Relaxed surfaces of GaAg5Zr30In12 (I422)

Miller indices refer to the conventional cell with roughly a = 11.4 Å, c = 16.3 Å. A slab's termination, or an adsorbate's site, needn't be the most stable one. Unless it was free, the lattice is the bulk crystal's, which may come from another functional.

A (001) slab (10 Ag, 2 Ga, 24 In and 60 Zr atoms, net moment 40.6 μB), relaxed in r2SCAN with the first 32 atoms held:
96
Lattice="11.4321 0 0 0 11.4321 0 0 0 29.8912" pbc="T T F"
Zr 8.915 0.872 12.912
In 3.829 1.887 12.911
Zr 0.872 2.517 12.912
Zr 6.588 3.199 12.909
In 9.545 3.829 12.911
Zr 3.199 4.844 12.909
Zr 8.233 6.588 12.909
In 1.887 7.603 12.911
Zr 4.844 8.233 12.909
Zr 10.56 8.915 12.912
In 7.603 9.545 12.911
Zr 2.517 10.56 12.912
Ag 0 0 14.264
Zr 5.716 0 14.267
Zr 0 5.716 14.267
Ag 5.716 5.716 14.272
Zr 2.519 0.87 15.621
In 7.601 1.894 15.619
Zr 10.562 2.519 15.621
Zr 4.853 3.232 15.629
In 1.894 3.831 15.619
Zr 8.2 4.853 15.629
Zr 3.232 6.579 15.629
In 9.538 7.601 15.619
Zr 6.579 8.2 15.629
Zr 0.87 8.913 15.621
In 3.831 9.538 15.619
Zr 8.913 10.562 15.621
Ag 0 0 16.97
Zr 5.716 0 16.97
Zr 0 5.716 16.97
Ga 5.716 5.716 16.97
In 3.808 1.88 7.445
In 9.552 3.808 7.445
In 1.88 7.624 7.445
In 7.624 9.552 7.445
Zr 8.959 0.878 7.743
Zr 0.878 2.473 7.743
Zr 6.614 3.151 7.713
Zr 3.151 4.818 7.713
Zr 8.281 6.614 7.713
Zr 4.818 8.281 7.713
Zr 10.554 8.959 7.743
Zr 2.473 10.554 7.743
Zr 5.716 0 8.706
Zr 0 5.716 8.706
Ag 5.716 5.716 8.695
Ga 0 0 8.753
Zr 2.475 0.861 10.195
Zr 10.571 2.475 10.195
Zr 4.852 3.207 10.176
Zr 8.225 4.852 10.176
Zr 3.207 6.58 10.176
Zr 6.58 8.225 10.176
Zr 0.861 8.958 10.195
Zr 8.958 10.571 10.195
In 7.585 1.866 10.26
In 1.866 3.847 10.26
In 9.566 7.585 10.26
In 3.847 9.566 10.26
Ag 0 0 11.534
Ag 5.716 5.716 11.519
Zr 5.716 0 11.59
Zr 0 5.716 11.59
Zr 8.928 0.861 18.337
In 3.831 1.894 18.286
Zr 0.861 2.504 18.337
Zr 6.568 3.246 18.331
In 9.538 3.831 18.286
Zr 3.246 4.864 18.331
Zr 8.186 6.568 18.331
In 1.894 7.601 18.286
Zr 4.864 8.186 18.331
Zr 10.571 8.928 18.337
In 7.601 9.538 18.286
Zr 2.504 10.571 18.337
Zr 5.716 0 19.749
Zr 0 5.716 19.749
Ag 0 0 19.756
Ag 5.716 5.716 19.752
Zr 2.604 0.842 20.913
Zr 10.59 2.604 20.913
Zr 4.873 3.108 20.928
Zr 8.324 4.873 20.928
Zr 3.108 6.559 20.928
Zr 6.559 8.324 20.928
Zr 0.842 8.828 20.913
Zr 8.828 10.59 20.913
In 7.656 1.942 21.1
In 1.942 3.776 21.1
In 9.49 7.656 21.1
In 3.776 9.49 21.1
Zr 5.716 0 22.358
Zr 0 5.716 22.358
Ag 0 0 22.489
Ag 5.716 5.716 22.48

A (110) slab (10 Ag, 2 Ga, 24 In and 60 Zr atoms, net moment 52.3 μB), relaxed in r2SCAN with the first 36 atoms held:
96
Lattice="11.4572 0 0 -0.0501 11.4571 0 0 0 30.0212" pbc="T T F"
Zr 9.678 0.126 13.187
Zr 9.402 3.687 13.187
Zr 5.845 3.97 13.217
Zr 5.562 7.487 13.217
Zr 2.005 7.77 13.187
Zr 1.729 11.331 13.187
In 3.814 1.916 14.214
In -0.025 5.729 14.21
In 7.593 9.541 14.214
Zr 6.891 1.165 14.421
Zr 0.735 2.65 14.418
Zr 3.083 4.998 14.438
Zr 8.324 6.459 14.438
Zr 10.672 8.807 14.418
Zr 4.516 10.292 14.421
Ag 0 0 15.584
Ag 9.539 1.909 15.584
Ag 7.616 3.825 15.584
Ga 5.704 5.729 15.584
Ag 3.791 7.632 15.584
Ag 1.868 9.548 15.584
Zr 2.647 0.746 16.749
Zr 4.984 3.105 16.73
Zr 10.272 4.561 16.747
Zr 1.135 6.896 16.747
Zr 6.423 8.352 16.73
Zr 8.76 10.711 16.749
In 5.729 0 16.957
In 1.899 3.822 16.953
In 9.508 7.635 16.953
Zr 11.323 1.778 17.98
Zr 7.761 2.039 17.98
Zr 7.463 5.594 17.95
Zr 3.944 5.863 17.95
Zr 3.646 9.418 17.98
Zr 0.084 9.679 17.98
Ag 9.565 1.814 7.587
Ag 7.659 3.802 7.619
Ag 5.704 5.729 7.621
Ag 3.748 7.655 7.619
Ag 1.842 9.643 7.587
Ga 0 0 7.871
In -0.025 5.729 8.609
In 3.834 1.927 8.651
In 7.574 9.53 8.651
Zr 6.806 1.098 8.803
Zr 0.808 2.661 8.781
Zr 2.977 4.908 8.809
Zr 8.43 6.549 8.809
Zr 10.599 8.796 8.781
Zr 4.601 10.359 8.803
Zr 9.442 3.696 9.902
Zr 5.818 3.929 9.915
Zr 5.589 7.528 9.915
Zr 1.965 7.761 9.902
Zr 9.628 0.101 9.953
Zr 1.779 11.356 9.953
Zr 4.77 0.959 11.487
Zr 2.846 2.865 11.483
Zr 0.929 4.776 11.475
Zr 10.478 6.681 11.475
Zr 8.561 8.592 11.483
Zr 6.638 10.499 11.487
In 0.004 1.921 11.569
In 7.604 1.912 11.57
In 3.78 5.722 11.569
In 7.627 5.735 11.569
In 3.803 9.545 11.57
In 11.404 9.536 11.569
In 1.915 0.007 19.601
In 5.706 3.815 19.592
In 9.533 3.83 19.596
In 1.874 7.627 19.596
In 5.701 7.642 19.592
In 9.492 11.45 19.601
Zr 4.772 0.954 19.679
Zr 2.849 2.868 19.686
Zr 0.936 4.77 19.683
Zr 10.471 6.687 19.683
Zr 8.558 8.59 19.686
Zr 6.635 10.503 19.679
Zr 11.348 1.809 21.221
Zr 7.732 2.01 21.222
Zr 7.512 5.628 21.218
Zr 3.895 5.83 21.218
Zr 3.675 9.447 21.222
Zr 0.059 9.648 21.221
Zr 2.737 0.831 22.315
Zr 4.888 2.993 22.309
Zr 10.355 4.649 22.311
Zr 1.053 6.808 22.311
Zr 6.519 8.464 22.309
Zr 8.671 10.626 22.315
In 5.729 0 22.559
In 1.893 3.82 22.562
In 9.514 7.637 22.562

A (101) slab (10 Ag, 2 Ga, 24 In and 60 Zr atoms, net moment 35.7 μB), relaxed in r2SCAN with the first 50 atoms held:
96
Lattice="11.4321 0 0 -5.716 9.9294 0 0 0 33.7186" pbc="T T F"
In 7.61 2.19 12.204
In -1.887 5.524 12.174
Zr 6.588 5.16 12.688
Zr -3.232 8.336 12.901
Ga 0 0 12.968
Zr 5.716 0 12.968
Zr 2.484 1.594 13.034
Zr 0.872 4.77 13.248
In 1.894 7.739 13.731
In 3.829 4.406 13.762
Zr 4.853 7.403 14.227
Zr 8.948 0.6 14.446
Ag 0 2.206 14.521
Zr 5.716 2.21 14.524
Zr 8.915 3.823 14.593
Zr -0.87 6.986 14.805
In 3.822 0.02 15.287
In 7.601 6.625 15.315
Zr -4.853 9.596 15.771
Zr 2.517 2.819 16.019
Ag 0 4.426 16.084
Zr 5.716 4.429 16.086
Zr 2.519 6.037 16.153
Zr 0.87 9.192 16.359
In 7.603 2.233 16.848
In 3.831 8.834 16.871
Zr -0.872 1.872 17.364
Zr -2.519 5.035 17.577
Ag 0 6.639 17.642
Zr 5.716 6.639 17.642
Zr -2.519 8.243 17.707
Zr 4.844 1.476 17.92
In 1.887 1.115 18.436
In 3.831 4.444 18.413
Zr 0.87 4.086 18.925
Zr 2.519 7.241 19.13
Zr 5.716 8.849 19.198
Ag 0 8.852 19.2
Zr 8.233 0.53 19.265
Zr 6.579 3.681 19.512
In -1.894 3.329 19.997
In -3.831 6.653 19.969
Zr -0.87 6.292 20.478
Zr -2.517 9.455 20.691
Zr 0 1.138 20.76
Ag 5.716 1.142 20.762
Zr 3.232 2.748 20.838
Zr 4.853 5.875 21.057
In 3.829 8.872 21.522
In 1.894 5.538 21.552
In -3.913 9.205 7.649
Ag 5.752 3.192 8.249
Zr 0.333 2.828 8.336
Zr -0.989 8.484 8.272
Zr 3.298 1.741 8.409
Zr 3.022 4.833 8.443
Zr 4.83 8.082 8.849
In 1.888 7.717 8.93
In 9.473 1.106 9.02
Zr 6.544 0.641 9.628
Zr -0.059 5.423 9.732
Ag 5.761 5.481 9.726
Zr 8.285 3.879 9.808
Zr -3.184 7.171 9.919
Zr 0.777 0.342 10.233
In 3.775 0.008 10.733
In 1.876 3.314 10.703
Zr 4.861 2.974 11.078
Zr 3.191 6.082 11.247
Zr -0.002 7.688 11.344
Ag 5.728 7.665 11.468
Zr 3.225 9.332 11.481
Zr -0.865 2.604 11.678
Zr 0.876 8.418 22.083
Ga 5.727 3.393 22.245
Zr 8.207 1.776 22.268
Zr 0.007 3.382 22.392
Zr 8.202 4.956 22.47
Zr 6.573 8.099 22.638
In 1.942 1.126 22.989
In -1.881 7.734 23.023
Zr 4.938 0.826 23.477
Zr 3.272 3.863 23.764
Zr 3.163 7.177 23.915
Zr 0.064 5.635 23.993
Ag 5.686 5.569 23.988
Zr 10.613 0.503 24.108
In 7.683 0.011 24.695
In -1.881 3.356 24.811
Zr 6.615 2.972 24.856
Zr -3.027 6.212 25.282
Zr -3.295 9.307 25.304
Zr 1.009 2.569 25.446
Zr -0.323 8.221 25.379
Ag 5.685 7.86 25.474
In 3.935 1.819 26.083

A (112) slab (10 Ag, 2 Ga, 24 In and 60 Zr atoms, net moment 41.8 μB), relaxed in r2SCAN with the first 34 atoms held:
96
Lattice="11.4572 0 0 0 16.1674 0 0 0 26.4571" pbc="T T F"
Zr 6.69 4.042 11.321
Zr 6.69 12.126 11.321
Zr 4.569 1.163 11.532
Zr 4.566 6.921 11.529
Zr 0.134 10.48 12.142
Zr 0.142 13.801 12.123
Ag 1.912 0 12.268
In 7.653 1.369 12.271
In 3.846 4.042 12.255
In 11.448 4.035 12.288
In 7.643 6.714 12.28
Ag 1.918 8.084 12.274
Zr 3.696 10.48 12.403
Zr 3.698 13.771 12.406
Zr 10.738 1.146 12.988
Zr 10.723 6.918 13.015
Zr 8.605 4.042 13.229
Zr 8.605 12.126 13.229
Zr 6.488 15.002 13.442
Zr 6.473 9.23 13.469
Zr 2.058 2.396 14.054
Zr 2.055 5.687 14.051
Ag 3.836 0 14.183
Ag 3.842 8.084 14.189
In 9.558 9.453 14.187
In 1.908 12.126 14.202
In 5.762 12.119 14.169
In 9.568 14.798 14.177
Zr 5.62 2.397 14.315
Zr 5.612 5.717 14.334
Zr 1.185 9.247 14.925
Zr 1.187 15.005 14.928
Zr 10.521 4.042 15.136
Zr 10.521 12.126 15.136
Zr 2.566 4.036 7.592
Zr 0.786 1.09 8.006
Zr 0.849 6.913 7.969
Ag 9.383 0.055 8.365
In 3.81 1.384 8.383
In 11.259 4.024 8.391
In 3.834 6.68 8.381
Ag 9.385 8.017 8.366
In 7.893 4.033 8.531
Zr 7.816 13.606 8.55
Zr 7.838 10.634 8.559
Zr 11.243 10.37 8.811
Zr 11.232 13.931 8.815
Zr 6.774 1.237 9.318
Zr 6.788 6.841 9.321
Zr 4.796 12.121 9.336
Zr 4.769 4.03 9.378
Zr 2.645 9.123 9.704
Zr 2.574 15.14 9.707
In 1.944 12.13 10.137
Zr 9.681 2.316 10.298
Zr 9.656 5.709 10.308
In 5.692 9.464 10.329
In 5.676 14.785 10.32
Ag 11.389 8.057 10.404
Ga 11.41 0.013 10.454
Zr 1.719 2.362 10.463
Zr 1.761 5.675 10.452
In 9.583 12.136 10.47
Zr 8.766 9.243 11.033
Zr 8.791 15.028 11.018
Zr 8.445 1.159 15.424
Zr 8.42 6.945 15.439
In 7.628 4.052 15.987
Ga 5.801 8.097 16.003
Zr 4.034 10.445 15.994
Zr 3.993 13.759 16.005
In 0.062 1.38 16.128
In 0.077 6.702 16.137
Zr 7.555 13.793 16.149
Ag 5.822 16.141 16.054
Zr 7.529 10.4 16.159
In 3.809 4.046 16.32
Zr 3.109 1.039 16.753
Zr 3.18 7.056 16.75
Zr 0.958 4.038 17.121
Zr 10.437 9.32 17.139
Zr 0.984 12.114 17.08
Zr 10.422 14.925 17.136
Zr 5.968 2.287 17.646
Zr 5.979 5.847 17.642
Zr 9.373 2.55 17.898
Zr 9.395 5.522 17.908
In 9.318 12.116 17.926
Ag 7.828 8.138 18.092
In 1.944 9.468 18.074
In 5.952 12.108 18.066
In 1.919 14.764 18.076
Ag 7.826 16.101 18.091
Zr 4.968 9.174 18.451
Zr 4.904 14.997 18.489
Zr 3.188 12.119 18.865
